Relaxed structures from a DFT study of the etch step (*O)3SiF + HBr(g) → (*O)2SiBrF + *OH (HBr breaking the Si-O back bond) on amorphous SiO2 with 4.1 OH per nm²

They can include metastable forms, forms that only their symmetry keeps from distorting, and reference structures, such as a clean host or a free molecule. Many lattices were held, and may come from another functional. Learned potentials proposed many of the starting structures, and made any amorphous part.

A slab (1 Br, 1 F, 12 H, 59 O and 29 Si atoms), relaxed in r2SCAN+rVV10 with the first 34 atoms held:
102
Lattice="12.0481 0 0 -0.1842 12.0409 0 0 0 25" pbc="T T F"
H 6.495 8.504 6
H 1.397 2.37 6.221
H 5.891 4.253 6.189
H 11.44 11.547 6.235
O 0.269 11.591 6.618
O 0.771 2.226 6.933
O 8.161 3.645 7.092
H 10.633 4.226 7.212
Si 6.606 3.958 7.436
Si 6.571 8.685 7.449
Si 0.771 0.764 7.654
O 7.192 10.182 7.744
H 2.94 4.14 7.884
Si 9.444 3.98 8.027
O 5.941 2.668 8.148
O 7.549 7.546 8.092
O 5.076 8.57 8.086
O 2.237 0.405 8.21
O 6.488 5.182 8.481
O 9.145 0.083 8.704
O 11.695 0.874 8.784
O 9.067 5.368 8.81
O 3.884 10.753 8.875
O 9.703 2.679 8.951
Si 7.654 6.183 8.968
Si 7.948 10.878 9.001
Si 3.326 0.06 9.347
Si 10.2 1.178 9.301
Si 4.285 9.267 9.312
O 8.806 9.659 9.647
O 2.968 8.441 9.835
O 6.863 11.426 10.101
O 5.329 9.28 10.562
O 2.308 11.819 10.685
Si 3.016 4.295 9.329
O 3.001 5.89 9.457
O 4.472 1.165 9.661
Si 5.361 2.518 9.667
O 4.392 3.757 9.991
O 1.819 3.568 10.146
O 7.314 6.416 10.535
Si 2.848 7.019 10.573
O 6.526 2.618 10.816
O 10.331 1.083 10.904
Si 9.201 9.464 11.214
O 1.407 6.787 11.28
O 11.735 3.262 11.521
O 10.685 9.985 11.504
O 4.141 7.024 11.565
Si 1.305 3.303 11.663
O 8.998 7.953 11.708
Si 7.103 11.476 11.703
O 9.046 3.174 11.762
Si 10.462 2.359 11.904
Si 4.958 8.397 11.911
Si 7.621 2.43 11.993
Si 7.649 7.081 11.965
Si 2.008 0.273 12.146
O 7.942 0.852 12.085
O 8.184 10.359 12.105
O 1.948 1.907 12.223
O 0.328 11.778 12.372
O 6.41 8.009 12.488
O 1.689 4.566 12.627
Si 1.176 6.115 12.749
O 5.85 11.297 12.709
Si 11.43 10.561 12.818
O 3.965 9.249 12.854
O 7.921 6.041 13.163
O 11.715 6.138 13.343
O 2.76 11.609 13.271
O 10.725 1.834 13.398
O 0.229 9.311 13.379
O 7.16 2.782 13.527
O 1.971 7.167 13.714
H 5.661 4.139 13.883
O 10.353 11.223 13.87
Si 3.358 10.26 13.965
Si 1.164 8.431 14.385
H 8.011 10.359 14.408
Si 5.949 11.247 14.357
Si 10.365 0.692 14.479
Br 4.691 4.923 14.58
Si 8.237 6.458 14.725
O 9.706 7.157 14.725
Si 7.424 1.81 14.824
O 7.151 10.264 14.839
O 6.262 0.715 14.906
O 8.824 1.017 14.893
Si 11.196 6.554 14.857
O 2.279 9.481 14.894
O 4.57 10.679 14.938
H 7.068 8.362 15.164
O 7.132 7.418 15.377
O 0.147 7.724 15.428
O 8.412 5.106 15.607
O 11.351 0.755 15.75
O 11.227 5.267 15.832
H 7.644 4.627 15.935
F 7.286 2.729 16.1
H 10.34 4.943 16.053
H 11.503 1.596 16.189

A slab (1 Br, 1 F, 12 H, 59 O and 29 Si atoms), relaxed in r2SCAN+rVV10 with the first 34 atoms held:
102
Lattice="12.0481 0 0 -0.1842 12.0409 0 0 0 25" pbc="T T F"
H 6.495 8.504 6
H 1.397 2.37 6.221
H 5.891 4.253 6.189
H 11.44 11.547 6.235
O 0.269 11.591 6.618
O 0.771 2.226 6.933
O 8.161 3.645 7.092
H 10.633 4.226 7.212
Si 6.606 3.958 7.436
Si 6.571 8.685 7.449
Si 0.771 0.764 7.654
O 7.192 10.182 7.744
H 2.94 4.14 7.884
Si 9.444 3.98 8.027
O 5.941 2.668 8.148
O 7.549 7.546 8.092
O 5.076 8.57 8.086
O 2.237 0.405 8.21
O 6.488 5.182 8.481
O 9.145 0.083 8.704
O 11.695 0.874 8.784
O 9.067 5.368 8.81
O 3.884 10.753 8.875
O 9.703 2.679 8.951
Si 7.654 6.183 8.968
Si 7.948 10.878 9.001
Si 3.326 0.06 9.347
Si 10.2 1.178 9.301
Si 4.285 9.267 9.312
O 8.806 9.659 9.647
O 2.968 8.441 9.835
O 6.863 11.426 10.101
O 5.329 9.28 10.562
O 2.308 11.819 10.685
Si 2.96 4.268 9.351
O 2.975 5.867 9.488
Si 5.349 2.514 9.64
O 4.48 1.149 9.66
O 4.332 3.709 10.005
O 1.734 3.572 10.183
O 7.346 6.453 10.53
O 6.631 2.638 10.609
Si 2.856 7.019 10.585
O 10.258 1.025 10.906
Si 9.259 9.529 11.205
O 1.443 6.792 11.341
O 10.805 9.892 11.423
O 4.157 7.033 11.57
Si 1.295 3.25 11.725
Si 7.145 11.569 11.711
O 9.061 3.148 11.834
O 11.733 3.058 11.765
O 8.973 8.053 11.783
Si 4.973 8.406 11.914
Si 10.381 2.205 12.021
Si 7.531 2.579 11.956
Si 7.667 7.112 11.958
O 8.374 10.577 12.072
Si 2.058 0.271 12.157
O 7.71 1 12.216
O 2.045 1.898 12.253
O 0.364 11.784 12.321
O 6.413 7.991 12.504
O 1.687 4.532 12.664
Si 11.625 10.432 12.707
O 5.967 11.153 12.749
Si 1.216 6.09 12.793
O 4.012 9.245 12.895
O 7.951 5.997 13.094
O 0.577 9.237 13.119
O 6.781 3.322 13.176
H 6.952 4.276 13.196
O 2.806 11.607 13.283
O 11.741 6.167 13.351
O 10.403 1.531 13.483
O 2.052 7.066 13.808
O 10.63 10.914 13.906
Si 3.436 10.29 13.995
H 7.931 9.684 14.232
Si 1.299 8.425 14.337
Si 6.145 10.987 14.369
Si 10.743 0.369 14.558
Si 8.33 6.23 14.684
O 9.702 7.095 14.74
O 7.105 9.715 14.735
Si 11.248 6.628 14.859
O 2.378 9.475 14.925
O 4.664 10.742 14.948
O 6.973 0.267 15.051
O 0.129 0.622 15.261
O 8.694 4.787 15.324
O 0.128 7.893 15.325
H 6.939 7.882 15.302
H 8.036 4.103 15.497
O 7.125 6.943 15.466
O 9.557 0.377 15.657
H 0.295 1.446 15.724
O 11.423 5.425 15.921
H 10.626 4.886 16.029
Si 8.066 0.449 16.222
Br 7.686 2.338 17.256
F 7.708 11.357 17.302

A slab (1 Br, 1 F, 12 H, 59 O and 29 Si atoms), relaxed in r2SCAN+rVV10 with the first 34 atoms held:
102
Lattice="12.0481 0 0 -0.1842 12.0409 0 0 0 25" pbc="T T F"
H 6.495 8.504 6
H 1.397 2.37 6.221
H 5.891 4.253 6.189
H 11.44 11.547 6.235
O 0.269 11.591 6.618
O 0.771 2.226 6.933
O 8.161 3.645 7.092
H 10.633 4.226 7.212
Si 6.606 3.958 7.436
Si 6.571 8.685 7.449
Si 0.771 0.764 7.654
O 7.192 10.182 7.744
H 2.94 4.14 7.884
Si 9.444 3.98 8.027
O 5.941 2.668 8.148
O 7.549 7.546 8.092
O 5.076 8.57 8.086
O 2.237 0.405 8.21
O 6.488 5.182 8.481
O 9.145 0.083 8.704
O 11.695 0.874 8.784
O 9.067 5.368 8.81
O 3.884 10.753 8.875
O 9.703 2.679 8.951
Si 7.654 6.183 8.968
Si 7.948 10.878 9.001
Si 3.326 0.06 9.347
Si 10.2 1.178 9.301
Si 4.285 9.267 9.312
O 8.806 9.659 9.647
O 2.968 8.441 9.835
O 6.863 11.426 10.101
O 5.329 9.28 10.562
O 2.308 11.819 10.685
Si 3.012 4.291 9.33
O 2.994 5.886 9.467
O 4.473 1.165 9.662
Si 5.363 2.518 9.669
O 4.389 3.754 9.989
O 1.813 3.561 10.142
O 7.309 6.422 10.531
Si 2.841 7.022 10.577
O 6.525 2.618 10.82
O 10.339 1.088 10.904
Si 9.199 9.464 11.213
O 1.398 6.801 11.284
O 11.735 3.27 11.539
O 10.686 9.984 11.491
O 4.132 7.027 11.575
Si 1.305 3.307 11.664
O 8.997 7.953 11.711
Si 7.106 11.48 11.703
O 9.046 3.175 11.767
Si 10.46 2.36 11.912
Si 4.958 8.398 11.911
Si 7.617 2.434 12.005
Si 7.65 7.077 11.962
Si 2.004 0.277 12.143
O 7.948 0.854 12.076
O 8.18 10.355 12.104
O 1.951 1.911 12.227
O 0.326 11.782 12.371
O 6.405 7.996 12.495
O 1.711 4.579 12.612
O 5.856 11.3 12.715
Si 1.176 6.12 12.75
Si 11.425 10.562 12.808
O 3.967 9.258 12.852
O 7.932 6.021 13.142
O 2.758 11.623 13.275
O 10.724 1.829 13.403
O 11.718 6.131 13.354
O 0.234 9.313 13.361
O 7.165 2.768 13.538
O 1.97 7.172 13.717
O 10.338 11.21 13.851
Si 3.357 10.268 13.961
Si 1.163 8.441 14.376
H 7.993 10.307 14.403
Si 5.953 11.236 14.362
Si 10.369 0.678 14.48
Si 8.257 6.391 14.709
O 9.7 7.144 14.728
Si 7.433 1.794 14.82
O 7.135 10.228 14.84
O 6.267 0.701 14.925
O 8.824 0.987 14.893
Si 11.201 6.567 14.864
O 2.276 9.492 14.889
O 4.564 10.684 14.94
H 7.012 8.226 15.187
O 7.107 7.284 15.388
O 0.141 7.749 15.423
O 8.498 5.03 15.555
O 11.348 0.736 15.751
H 2.516 2.301 15.786
H 7.778 4.461 15.847
Br 1.501 3.294 15.924
O 11.262 5.302 15.867
H 11.822 1.556 15.951
H 10.389 4.915 16.042
F 7.297 2.717 16.1

A slab (1 Br, 1 F, 12 H, 59 O and 29 Si atoms), relaxed in r2SCAN+rVV10 with the first 34 atoms held:
102
Lattice="12.0481 0 0 -0.1842 12.0409 0 0 0 25" pbc="T T F"
H 6.495 8.504 6
H 1.397 2.37 6.221
H 5.891 4.253 6.189
H 11.44 11.547 6.235
O 0.269 11.591 6.618
O 0.771 2.226 6.933
O 8.161 3.645 7.092
H 10.633 4.226 7.212
Si 6.606 3.958 7.436
Si 6.571 8.685 7.449
Si 0.771 0.764 7.654
O 7.192 10.182 7.744
H 2.94 4.14 7.884
Si 9.444 3.98 8.027
O 5.941 2.668 8.148
O 7.549 7.546 8.092
O 5.076 8.57 8.086
O 2.237 0.405 8.21
O 6.488 5.182 8.481
O 9.145 0.083 8.704
O 11.695 0.874 8.784
O 9.067 5.368 8.81
O 3.884 10.753 8.875
O 9.703 2.679 8.951
Si 7.654 6.183 8.968
Si 7.948 10.878 9.001
Si 3.326 0.06 9.347
Si 10.2 1.178 9.301
Si 4.285 9.267 9.312
O 8.806 9.659 9.647
O 2.968 8.441 9.835
O 6.863 11.426 10.101
O 5.329 9.28 10.562
O 2.308 11.819 10.685
Si 3.019 4.297 9.328
O 3.018 5.893 9.447
O 4.473 1.164 9.661
Si 5.364 2.516 9.669
O 4.39 3.752 9.992
O 1.816 3.584 10.151
O 7.314 6.421 10.531
Si 2.851 7.016 10.567
O 6.524 2.615 10.82
O 10.34 1.091 10.904
Si 9.201 9.469 11.214
O 1.407 6.765 11.264
O 11.737 3.271 11.538
O 10.684 9.998 11.499
O 4.137 7.023 11.568
Si 1.306 3.307 11.667
O 9.001 7.957 11.708
Si 7.105 11.482 11.703
O 9.043 3.18 11.759
Si 10.457 2.366 11.908
Si 4.961 8.394 11.911
Si 7.617 2.436 12.005
Si 7.655 7.079 11.962
Si 2.01 0.275 12.145
O 7.95 0.856 12.076
O 8.181 10.359 12.106
O 1.959 1.913 12.225
O 0.329 11.789 12.375
O 6.411 7.999 12.491
O 1.711 4.566 12.642
Si 1.175 6.117 12.743
O 5.854 11.303 12.712
Si 11.426 10.572 12.815
O 3.97 9.249 12.854
O 7.945 6.029 13.143
O 11.715 6.131 13.338
O 2.764 11.614 13.269
O 10.715 1.84 13.402
O 0.222 9.319 13.374
O 7.164 2.772 13.535
O 1.964 7.184 13.691
O 10.349 11.229 13.867
Si 3.359 10.261 13.962
H 3.977 4.232 14.149
Si 1.159 8.439 14.376
H 7.995 10.318 14.386
Si 5.952 11.24 14.36
Si 10.357 0.695 14.482
Si 8.255 6.41 14.71
O 9.706 7.144 14.736
Si 7.419 1.809 14.825
Br 4.744 5.239 14.804
O 7.142 10.239 14.835
O 6.266 0.703 14.92
O 8.821 1.014 14.909
Si 11.203 6.548 14.856
O 2.275 9.486 14.888
O 4.568 10.678 14.94
H 7.038 8.276 15.168
O 7.116 7.332 15.373
O 0.148 7.726 15.42
O 8.46 5.057 15.579
O 11.356 0.754 15.745
H 7.714 4.501 15.831
O 11.251 5.262 15.831
H 10.368 4.918 16.036
F 7.282 2.726 16.106
H 11.504 1.592 16.191

A slab (1 Br, 1 F, 12 H, 59 O and 29 Si atoms), relaxed in r2SCAN+rVV10 with the first 34 atoms held:
102
Lattice="12.0481 0 0 -0.1842 12.0409 0 0 0 25" pbc="T T F"
H 6.495 8.504 6
H 1.397 2.37 6.221
H 5.891 4.253 6.189
H 11.44 11.547 6.235
O 0.269 11.591 6.618
O 0.771 2.226 6.933
O 8.161 3.645 7.092
H 10.633 4.226 7.212
Si 6.606 3.958 7.436
Si 6.571 8.685 7.449
Si 0.771 0.764 7.654
O 7.192 10.182 7.744
H 2.94 4.14 7.884
Si 9.444 3.98 8.027
O 5.941 2.668 8.148
O 7.549 7.546 8.092
O 5.076 8.57 8.086
O 2.237 0.405 8.21
O 6.488 5.182 8.481
O 9.145 0.083 8.704
O 11.695 0.874 8.784
O 9.067 5.368 8.81
O 3.884 10.753 8.875
O 9.703 2.679 8.951
Si 7.654 6.183 8.968
Si 7.948 10.878 9.001
Si 3.326 0.06 9.347
Si 10.2 1.178 9.301
Si 4.285 9.267 9.312
O 8.806 9.659 9.647
O 2.968 8.441 9.835
O 6.863 11.426 10.101
O 5.329 9.28 10.562
O 2.308 11.819 10.685
Si 3.016 4.299 9.328
O 3.018 5.895 9.457
O 4.474 1.162 9.66
Si 5.362 2.516 9.669
O 4.386 3.75 9.989
O 1.807 3.594 10.146
O 7.31 6.422 10.531
Si 2.849 7.02 10.574
O 6.52 2.615 10.823
O 10.336 1.091 10.903
Si 9.2 9.465 11.213
O 1.405 6.784 11.275
O 11.726 3.282 11.528
O 10.684 9.988 11.497
O 4.134 7.03 11.579
Si 1.296 3.315 11.662
O 8.998 7.953 11.71
Si 7.108 11.482 11.703
O 9.038 3.181 11.761
Si 10.454 2.37 11.903
Si 4.96 8.401 11.913
Si 7.613 2.435 12.006
Si 7.651 7.077 11.962
Si 2.002 0.282 12.14
O 7.949 0.856 12.078
O 8.182 10.357 12.106
O 1.935 1.913 12.2
O 0.324 11.784 12.368
O 6.409 8 12.494
O 1.69 4.573 12.637
Si 1.169 6.121 12.747
O 5.859 11.306 12.717
Si 11.429 10.565 12.81
O 3.978 9.261 12.86
O 7.93 6.023 13.144
O 11.706 6.152 13.337
O 2.756 11.621 13.268
O 10.717 1.84 13.396
O 0.234 9.314 13.363
O 7.169 2.766 13.543
O 1.967 7.172 13.711
O 10.353 11.22 13.864
Si 3.353 10.272 13.961
Si 1.161 8.438 14.377
H 7.989 10.292 14.401
Si 5.955 11.232 14.361
Si 10.375 0.69 14.474
Si 8.248 6.397 14.713
O 9.693 7.145 14.735
Si 7.442 1.803 14.827
O 7.131 10.221 14.841
O 6.283 0.694 14.938
O 8.836 1 14.906
Si 11.195 6.562 14.856
O 2.277 9.488 14.889
O 4.558 10.705 14.941
Br 3.594 2.917 15.19
H 7.003 8.235 15.182
H 4.359 1.73 15.387
O 7.099 7.293 15.386
O 0.137 7.742 15.421
O 8.472 5.034 15.563
O 11.38 0.754 15.731
O 11.254 5.279 15.834
H 7.735 4.496 15.87
H 10.375 4.918 16.031
H 11.618 1.604 16.11
F 7.296 2.713 16.113

A slab (1 Br, 1 F, 12 H, 59 O and 29 Si atoms), relaxed in r2SCAN+rVV10 with the first 34 atoms held:
102
Lattice="12.0481 0 0 -0.1842 12.0409 0 0 0 25" pbc="T T F"
H 6.495 8.504 6
H 1.397 2.37 6.221
H 5.891 4.253 6.189
H 11.44 11.547 6.235
O 0.269 11.591 6.618
O 0.771 2.226 6.933
O 8.161 3.645 7.092
H 10.633 4.226 7.212
Si 6.606 3.958 7.436
Si 6.571 8.685 7.449
Si 0.771 0.764 7.654
O 7.192 10.182 7.744
H 2.94 4.14 7.884
Si 9.444 3.98 8.027
O 5.941 2.668 8.148
O 7.549 7.546 8.092
O 5.076 8.57 8.086
O 2.237 0.405 8.21
O 6.488 5.182 8.481
O 9.145 0.083 8.704
O 11.695 0.874 8.784
O 9.067 5.368 8.81
O 3.884 10.753 8.875
O 9.703 2.679 8.951
Si 7.654 6.183 8.968
Si 7.948 10.878 9.001
Si 3.326 0.06 9.347
Si 10.2 1.178 9.301
Si 4.285 9.267 9.312
O 8.806 9.659 9.647
O 2.968 8.441 9.835
O 6.863 11.426 10.101
O 5.329 9.28 10.562
O 2.308 11.819 10.685
Si 3.019 4.297 9.328
O 3.018 5.893 9.447
O 4.472 1.165 9.661
Si 5.364 2.516 9.669
O 4.39 3.752 9.992
O 1.816 3.586 10.154
O 7.313 6.422 10.531
Si 2.851 7.016 10.567
O 6.525 2.616 10.82
O 10.34 1.091 10.904
Si 9.201 9.47 11.214
O 1.408 6.765 11.265
O 11.738 3.27 11.541
O 10.684 9.999 11.499
O 4.14 7.024 11.565
Si 1.307 3.308 11.67
O 9.002 7.957 11.707
Si 7.105 11.482 11.704
O 9.043 3.18 11.758
Si 10.456 2.365 11.908
Si 4.961 8.395 11.911
Si 7.617 2.436 12.005
Si 7.656 7.079 11.961
Si 2.011 0.276 12.145
O 7.949 0.856 12.076
O 8.182 10.36 12.105
O 1.961 1.914 12.226
O 0.329 11.791 12.375
O 6.412 7.999 12.491
O 1.71 4.566 12.645
Si 1.175 6.118 12.744
O 5.854 11.3 12.713
Si 11.427 10.573 12.815
O 3.97 9.249 12.854
O 7.948 6.028 13.14
O 11.715 6.133 13.339
O 2.764 11.612 13.269
O 10.71 1.839 13.403
O 0.224 9.32 13.373
O 7.168 2.773 13.536
O 1.964 7.184 13.693
O 10.354 11.229 13.87
Si 3.359 10.261 13.962
H 3.939 4.227 14.139
Si 1.16 8.44 14.376
H 8.003 10.336 14.419
Si 5.95 11.242 14.361
Si 10.355 0.695 14.484
Br 4.751 5.231 14.741
Si 8.255 6.408 14.708
O 9.705 7.145 14.736
Si 7.418 1.809 14.825
O 7.139 10.243 14.842
O 6.259 0.708 14.917
O 8.817 1.007 14.907
Si 11.202 6.552 14.856
O 2.274 9.488 14.889
O 4.567 10.677 14.94
H 7.031 8.269 15.162
O 7.11 7.325 15.366
O 0.146 7.729 15.42
O 8.458 5.054 15.576
O 11.35 0.759 15.75
H 7.708 4.509 15.838
O 11.251 5.267 15.833
H 10.368 4.92 16.036
F 7.286 2.72 16.11
H 11.461 1.587 16.222

A slab (1 Br, 1 F, 12 H, 59 O and 29 Si atoms), relaxed in r2SCAN+rVV10 with the first 34 atoms held:
102
Lattice="12.0481 0 0 -0.1842 12.0409 0 0 0 25" pbc="T T F"
H 6.495 8.504 6
H 1.397 2.37 6.221
H 5.891 4.253 6.189
H 11.44 11.547 6.235
O 0.269 11.591 6.618
O 0.771 2.226 6.933
O 8.161 3.645 7.092
H 10.633 4.226 7.212
Si 6.606 3.958 7.436
Si 6.571 8.685 7.449
Si 0.771 0.764 7.654
O 7.192 10.182 7.744
H 2.94 4.14 7.884
Si 9.444 3.98 8.027
O 5.941 2.668 8.148
O 7.549 7.546 8.092
O 5.076 8.57 8.086
O 2.237 0.405 8.21
O 6.488 5.182 8.481
O 9.145 0.083 8.704
O 11.695 0.874 8.784
O 9.067 5.368 8.81
O 3.884 10.753 8.875
O 9.703 2.679 8.951
Si 7.654 6.183 8.968
Si 7.948 10.878 9.001
Si 3.326 0.06 9.347
Si 10.2 1.178 9.301
Si 4.285 9.267 9.312
O 8.806 9.659 9.647
O 2.968 8.441 9.835
O 6.863 11.426 10.101
O 5.329 9.28 10.562
O 2.308 11.819 10.685
Si 2.948 4.267 9.351
O 2.977 5.867 9.497
Si 5.346 2.515 9.644
O 4.481 1.146 9.655
O 4.314 3.699 10.001
O 1.708 3.589 10.18
O 7.346 6.466 10.53
O 6.603 2.649 10.64
Si 2.861 7.022 10.587
O 10.256 1.04 10.905
Si 9.276 9.533 11.196
O 1.447 6.802 11.347
O 10.827 9.885 11.394
O 4.159 7.044 11.58
Si 1.272 3.256 11.721
Si 7.165 11.556 11.714
O 11.712 3.069 11.783
O 9.002 8.053 11.764
O 9.035 3.145 11.9
Si 4.98 8.411 11.915
Si 10.361 2.203 12.038
Si 7.498 2.571 11.99
Si 7.709 7.107 11.955
Si 2.041 0.285 12.142
O 8.404 10.582 12.056
O 7.736 0.985 12.187
O 2.034 1.908 12.237
O 0.348 11.795 12.287
O 6.436 7.995 12.511
O 1.686 4.534 12.662
Si 11.643 10.426 12.675
Si 1.217 6.087 12.787
O 5.997 11.129 12.763
O 4.051 9.251 12.932
O 8.034 6.034 13.093
O 0.619 9.239 13.069
O 6.676 3.254 13.18
O 2.771 11.607 13.27
O 11.744 6.152 13.358
O 10.411 1.493 13.485
O 2.044 7.057 13.824
H 7.201 3.618 13.917
O 10.685 10.883 13.908
H 6.871 8.902 13.968
Si 3.433 10.319 13.993
Si 1.297 8.437 14.312
Si 6.149 10.913 14.383
Si 10.813 0.349 14.544
Si 8.332 6.049 14.691
O 6.962 9.542 14.698
Si 11.325 6.557 14.901
O 2.371 9.488 14.92
O 4.628 10.852 14.939
O 8.359 4.457 15.028
O 9.742 6.804 14.96
O 7.117 0.079 15.12
O 0.2 0.787 15.163
O 0.104 7.926 15.292
O 7.178 6.769 15.555
O 9.704 0.304 15.724
H 7.204 7.726 15.688
H 0.527 0.317 15.933
H 8.428 4.137 15.934
O 11.644 5.366 15.951
H 0.505 5.16 16.176
Si 8.213 0.253 16.282
F 7.91 11.099 17.303
Br 7.772 2.075 17.426

A slab (1 Br, 1 F, 12 H, 59 O and 29 Si atoms), relaxed in r2SCAN+rVV10 with the first 34 atoms held:
102
Lattice="12.0481 0 0 -0.1842 12.0409 0 0 0 25" pbc="T T F"
H 6.495 8.504 6
H 1.397 2.37 6.221
H 5.891 4.253 6.189
H 11.44 11.547 6.235
O 0.269 11.591 6.618
O 0.771 2.226 6.933
O 8.161 3.645 7.092
H 10.633 4.226 7.212
Si 6.606 3.958 7.436
Si 6.571 8.685 7.449
Si 0.771 0.764 7.654
O 7.192 10.182 7.744
H 2.94 4.14 7.884
Si 9.444 3.98 8.027
O 5.941 2.668 8.148
O 7.549 7.546 8.092
O 5.076 8.57 8.086
O 2.237 0.405 8.21
O 6.488 5.182 8.481
O 9.145 0.083 8.704
O 11.695 0.874 8.784
O 9.067 5.368 8.81
O 3.884 10.753 8.875
O 9.703 2.679 8.951
Si 7.654 6.183 8.968
Si 7.948 10.878 9.001
Si 3.326 0.06 9.347
Si 10.2 1.178 9.301
Si 4.285 9.267 9.312
O 8.806 9.659 9.647
O 2.968 8.441 9.835
O 6.863 11.426 10.101
O 5.329 9.28 10.562
O 2.308 11.819 10.685
Si 2.953 4.265 9.351
O 2.967 5.864 9.494
Si 5.35 2.515 9.646
O 4.48 1.148 9.657
O 4.324 3.705 10.001
O 1.722 3.573 10.186
O 7.352 6.47 10.523
O 6.605 2.636 10.647
Si 2.862 7.02 10.586
O 10.265 1.035 10.905
Si 9.267 9.528 11.197
O 1.447 6.799 11.348
O 10.809 9.919 11.399
O 4.163 7.032 11.57
Si 1.288 3.244 11.727
Si 7.152 11.564 11.709
O 11.728 3.055 11.788
O 9.01 8.05 11.769
O 9.049 3.147 11.896
Si 4.994 8.397 11.913
Si 10.372 2.199 12.038
Si 7.515 2.568 11.99
Si 7.699 7.113 11.951
O 8.357 10.543 12.079
Si 2.065 0.274 12.156
O 7.776 0.981 12.175
O 2.051 1.899 12.252
O 0.372 11.787 12.335
O 6.44 7.993 12.497
O 1.69 4.527 12.665
Si 11.633 10.428 12.689
Si 1.215 6.08 12.786
O 5.968 11.194 12.761
O 4.036 9.235 12.905
O 8.039 6.02 13.066
O 0.584 9.223 13.082
O 6.696 3.237 13.19
O 2.811 11.6 13.279
O 11.74 6.139 13.357
O 10.417 1.494 13.489
O 2.038 7.049 13.823
H 7.208 3.632 13.919
O 10.646 10.878 13.906
Si 3.444 10.283 13.987
H 7.862 9.668 14.099
Si 1.284 8.422 14.316
Si 6.141 11.01 14.38
Si 10.745 0.339 14.559
Si 8.291 6.11 14.668
O 7.119 9.743 14.715
Si 11.292 6.555 14.889
O 9.717 6.854 14.924
O 2.361 9.478 14.91
O 4.657 10.749 14.954
O 6.958 0.276 15.112
O 8.299 4.536 15.072
O 0.096 0.754 15.267
O 0.097 7.905 15.298
H 7.044 7.85 15.364
O 7.134 6.89 15.468
O 9.563 0.272 15.663
O 11.553 5.355 15.944
H 0.385 0.255 16.034
H 8.393 4.238 15.982
H 0.4 5.053 16.114
Si 8.088 0.372 16.259
F 7.707 11.248 17.304
Br 7.822 2.215 17.42

A slab (1 Br, 1 F, 12 H, 59 O and 29 Si atoms), relaxed in r2SCAN+rVV10 with the first 34 atoms held:
102
Lattice="12.0481 0 0 -0.1842 12.0409 0 0 0 25" pbc="T T F"
H 6.495 8.504 6
H 1.397 2.37 6.221
H 5.891 4.253 6.189
H 11.44 11.547 6.235
O 0.269 11.591 6.618
O 0.771 2.226 6.933
O 8.161 3.645 7.092
H 10.633 4.226 7.212
Si 6.606 3.958 7.436
Si 6.571 8.685 7.449
Si 0.771 0.764 7.654
O 7.192 10.182 7.744
H 2.94 4.14 7.884
Si 9.444 3.98 8.027
O 5.941 2.668 8.148
O 7.549 7.546 8.092
O 5.076 8.57 8.086
O 2.237 0.405 8.21
O 6.488 5.182 8.481
O 9.145 0.083 8.704
O 11.695 0.874 8.784
O 9.067 5.368 8.81
O 3.884 10.753 8.875
O 9.703 2.679 8.951
Si 7.654 6.183 8.968
Si 7.948 10.878 9.001
Si 3.326 0.06 9.347
Si 10.2 1.178 9.301
Si 4.285 9.267 9.312
O 8.806 9.659 9.647
O 2.968 8.441 9.835
O 6.863 11.426 10.101
O 5.329 9.28 10.562
O 2.308 11.819 10.685
Si 2.953 4.274 9.349
O 2.994 5.871 9.493
Si 5.343 2.515 9.643
O 4.484 1.146 9.657
O 4.317 3.7 10.006
O 1.711 3.598 10.174
O 7.325 6.454 10.527
Si 2.874 7.024 10.589
O 6.596 2.655 10.659
O 10.27 1.06 10.906
Si 9.242 9.494 11.205
O 1.454 6.795 11.338
O 10.786 9.875 11.417
O 4.165 7.046 11.583
Si 1.261 3.267 11.71
O 8.997 8.002 11.744
Si 7.141 11.525 11.712
O 11.692 3.13 11.758
O 9.024 3.166 11.892
Si 4.996 8.414 11.927
Si 10.369 2.236 12.024
Si 7.532 2.524 11.968
Si 7.677 7.09 11.965
Si 2.015 0.275 12.136
O 8.331 10.506 12.074
O 7.811 0.95 12.151
O 1.967 1.896 12.221
O 0.325 11.774 12.283
O 6.436 7.999 12.521
O 1.691 4.53 12.663
Si 11.618 10.412 12.685
O 5.918 11.245 12.741
Si 1.229 6.088 12.78
O 4.033 9.257 12.91
O 7.987 5.978 13.08
O 0.589 9.225 13.09
O 6.74 3.084 13.265
O 11.755 6.155 13.346
O 2.73 11.593 13.269
O 10.44 1.541 13.477
F 4.398 2.07 13.598
O 2.056 7.055 13.814
O 10.66 10.883 13.914
Si 3.422 10.31 13.978
Si 5.775 2.352 14.328
Si 1.305 8.426 14.315
Si 6.015 11.396 14.385
Si 10.695 0.346 14.53
Si 8.341 6.118 14.667
O 6.395 0.928 14.785
Si 11.26 6.622 14.842
O 9.71 7.012 14.799
O 2.372 9.478 14.919
O 4.592 10.863 14.935
O 7.174 10.492 15.028
H 8.023 10.939 15.214
O 12.034 0.791 15.335
O 8.601 4.632 15.257
H 7.029 7.805 15.322
O 0.129 7.9 15.309
O 9.386 0.201 15.503
O 7.155 6.861 15.474
H 8.875 0.995 15.69
H 9.419 4.554 15.766
O 11.377 5.388 15.904
H 0.317 0.206 16.021
Br 5.388 3.62 16.04
H 0.184 4.986 16.076
